Relaxed structures: R3m GeTe(11-20) on I4/mmm Ba2ZrO4(110)

3 cells of GeTe(11-20) on 2 of Ba2ZrO4(110), with [2-201] along [1-10]; the film is strained by +4.6% and −2.4% in the plane and −1.6% along its normal. The learned potential PET-MAD placed the film on the substrate, for up to three pairs of terminations. DFT then relaxed up to 6 Å on each side of the interface, with the rest of the substrate held and the rest of the film rigid, and the same atoms of each slab alone.

The interface (28 Ba, 33 Ge, 56 O, 33 Te and 14 Zr atoms), relaxed in r2SCAN+rVV10:
164
Lattice="5.9137 0 0 0 13.4309 0 0 0 56" pbc="T T F"
O 3.986 0.004 6.82
O 1.029 6.72 6.82
O 3.141 4.7 7.841
O 0.185 11.415 7.841
Zr 5.638 0.001 7.862
O 0.184 2.02 7.852
Ba 2.83 2.055 7.9
Ba 5.787 4.666 7.896
Zr 2.681 6.717 7.862
O 3.141 8.736 7.852
Ba 5.787 8.771 7.9
Ba 2.83 11.381 7.896
O 1.611 0 9.241
O 4.568 6.716 9.241
O 1.638 6.713 9.538
O 4.595 13.429 9.538
Zr 2.928 0 10.813
O 2.961 2.127 10.805
O 5.911 4.588 10.805
Zr 5.885 6.715 10.813
O 0.004 8.842 10.805
O 2.954 11.304 10.805
Ba 0.01 1.976 10.858
Ba 2.972 4.741 10.859
Ba 2.967 8.691 10.858
Ba 0.015 11.457 10.859
O 1.478 0 12.322
O 4.435 0 12.322
O 1.478 6.715 12.322
O 4.435 6.715 12.322
Zr 0 0 13.801
Ba 2.957 1.982 13.801
O 0 2.119 13.801
O 2.957 4.597 13.801
Ba 0 4.733 13.801
Zr 2.957 6.715 13.801
Ba 0 8.698 13.801
O 2.957 8.834 13.801
O 0 11.312 13.801
Ba 2.957 11.448 13.801
O 1.478 0 15.279
O 4.435 0 15.279
O 1.478 6.715 15.279
O 4.435 6.715 15.279
Zr 2.957 0 16.758
Ba 0 1.982 16.758
O 2.957 2.119 16.758
O 0 4.597 16.758
Ba 2.957 4.733 16.758
Zr 0 6.715 16.758
Ba 2.957 8.698 16.758
O 0 8.834 16.758
O 2.957 11.312 16.758
Ba 0 11.448 16.758
O 1.478 0 18.236
O 4.435 0 18.236
O 1.478 6.715 18.236
O 4.435 6.715 18.236
Zr 0 0 19.714
Ba 2.957 1.982 19.714
O 0 2.119 19.714
O 2.957 4.597 19.714
Ba 0 4.733 19.714
Zr 2.957 6.715 19.714
Ba 0 8.698 19.714
O 2.957 8.834 19.714
O 0 11.312 19.714
Ba 2.957 11.448 19.714
O 1.478 0 21.193
O 4.435 0 21.193
O 1.478 6.715 21.193
O 4.435 6.715 21.193
Ba 0.001 1.987 22.625
Ba 2.954 4.719 22.614
Ba 2.944 8.723 22.645
O 2.949 2.104 22.669
O 5.903 4.61 22.655
Zr 0.002 6.728 22.676
O 0.026 8.825 22.654
O 2.957 11.319 22.659
Ba 0.008 11.431 22.655
Zr 2.955 13.418 22.679
O 4.328 6.754 24.048
O 4.536 13.426 24.056
O 1.66 13.426 24.325
O 1.267 6.675 24.357
O 0.055 2.07 25.328
O 3.039 4.634 25.281
O 2.855 8.759 25.349
O 0.085 11.381 25.39
Ba 2.925 2.088 25.542
Ba 5.863 4.62 25.523
Zr 3.015 6.708 25.538
Zr 5.853 0.001 25.561
Ba 5.903 8.78 25.669
Ba 2.913 11.364 25.667
O 4.556 6.789 26.935
O 4.232 13.422 26.882
Te 1.311 0.697 28.426
Te 1.605 5.649 28.481
Ge 4.469 5.843 28.517
Ge 4.301 0.608 28.606
Te 1.501 9.895 28.671
Ge 4.208 9.894 28.834
Ge 1.494 3.581 30.493
Ge 1.351 12.289 30.539
Te 4.448 3.302 30.616
Te 4.489 7.751 30.577
Ge 1.413 7.915 30.589
Te 4.379 11.916 30.621
Te 1.462 0.948 32.602
Ge 4.384 1.396 32.586
Te 1.506 5.467 32.619
Ge 4.285 5.588 32.67
Te 1.474 9.929 32.686
Ge 4.286 10.139 32.862
Te 4.446 3.233 34.708
Ge 1.375 3.577 34.706
Te 4.446 7.71 34.708
Ge 1.375 8.054 34.706
Te 4.446 12.187 34.708
Ge 1.375 12.531 34.706
Te 1.489 0.995 36.762
Ge 4.331 1.339 36.76
Te 1.489 5.472 36.762
Ge 4.331 5.815 36.76
Te 1.489 9.949 36.762
Ge 4.331 10.292 36.76
Te 4.446 3.233 38.816
Ge 1.375 3.577 38.814
Te 4.446 7.71 38.816
Ge 1.375 8.054 38.814
Te 4.446 12.187 38.816
Ge 1.375 12.531 38.814
Te 1.489 0.995 40.87
Ge 4.331 1.339 40.868
Te 1.489 5.472 40.87
Ge 4.331 5.815 40.868
Te 1.489 9.949 40.87
Ge 4.331 10.292 40.868
Te 4.446 3.233 42.924
Ge 1.375 3.577 42.922
Te 4.446 7.71 42.924
Ge 1.375 8.054 42.922
Te 4.446 12.187 42.924
Ge 1.375 12.531 42.922
Ge 4.24 1.261 44.893
Ge 4.24 5.738 44.893
Ge 4.24 10.215 44.893
Te 1.493 0.956 44.99
Te 1.493 5.433 44.99
Te 1.493 9.91 44.99
Te 4.471 3.159 47.088
Te 4.471 7.636 47.088
Te 4.471 12.113 47.088
Ge 1.426 3.395 47.309
Ge 1.426 7.872 47.309
Ge 1.426 12.349 47.309
Ge 4.224 0.983 48.839
Ge 4.224 5.46 48.839
Ge 4.224 9.937 48.839
Te 1.556 0.96 49.18
Te 1.556 5.437 49.18
Te 1.556 9.914 49.18

The strained slab of R3m GeTe(11-20) alone (33 Ge and 33 Te atoms), relaxed in r2SCAN+rVV10:
66
Lattice="5.9137 0 0 0 13.4309 0 0 0 34.56" pbc="T T F"
Te 1.533 0.972 6.964
Te 1.535 5.45 6.963
Te 1.534 9.926 6.963
Ge 4.168 0.964 7.264
Ge 4.169 5.441 7.264
Ge 4.168 9.918 7.264
Ge 1.407 3.403 8.827
Ge 1.407 7.879 8.827
Ge 1.406 12.355 8.828
Te 4.446 3.154 9.009
Te 4.446 7.63 9.009
Te 4.445 12.107 9.009
Te 1.487 0.956 11.078
Te 1.488 5.433 11.078
Te 1.485 9.91 11.078
Ge 4.232 1.27 11.215
Ge 4.234 5.747 11.215
Ge 4.23 10.224 11.215
Te 4.436 3.245 13.164
Ge 1.365 3.589 13.162
Te 4.436 7.722 13.164
Ge 1.365 8.066 13.162
Te 4.436 12.199 13.164
Ge 1.365 12.543 13.162
Te 1.48 1.007 15.218
Ge 4.322 1.351 15.216
Te 1.48 5.484 15.218
Ge 4.322 5.827 15.216
Te 1.48 9.961 15.218
Ge 4.322 10.304 15.216
Te 4.436 3.245 17.272
Ge 1.365 3.589 17.27
Te 4.436 7.722 17.272
Ge 1.365 8.066 17.27
Te 4.436 12.199 17.272
Ge 1.365 12.543 17.27
Te 1.48 1.007 19.326
Ge 4.322 1.351 19.325
Te 1.48 5.484 19.326
Ge 4.322 5.827 19.325
Te 1.48 9.961 19.326
Ge 4.322 10.304 19.325
Te 4.436 3.245 21.38
Ge 1.365 3.589 21.379
Te 4.436 7.722 21.38
Ge 1.365 8.066 21.379
Te 4.436 12.199 21.38
Ge 1.365 12.543 21.379
Ge 4.23 1.273 23.349
Ge 4.23 5.75 23.349
Ge 4.23 10.227 23.349
Te 1.484 0.968 23.446
Te 1.484 5.445 23.446
Te 1.484 9.922 23.446
Te 4.461 3.171 25.544
Te 4.461 7.648 25.544
Te 4.461 12.125 25.544
Ge 1.417 3.407 25.765
Ge 1.417 7.884 25.765
Ge 1.417 12.361 25.765
Ge 4.215 0.995 27.295
Ge 4.215 5.472 27.295
Ge 4.215 9.949 27.295
Te 1.546 0.972 27.636
Te 1.546 5.449 27.636
Te 1.546 9.926 27.636
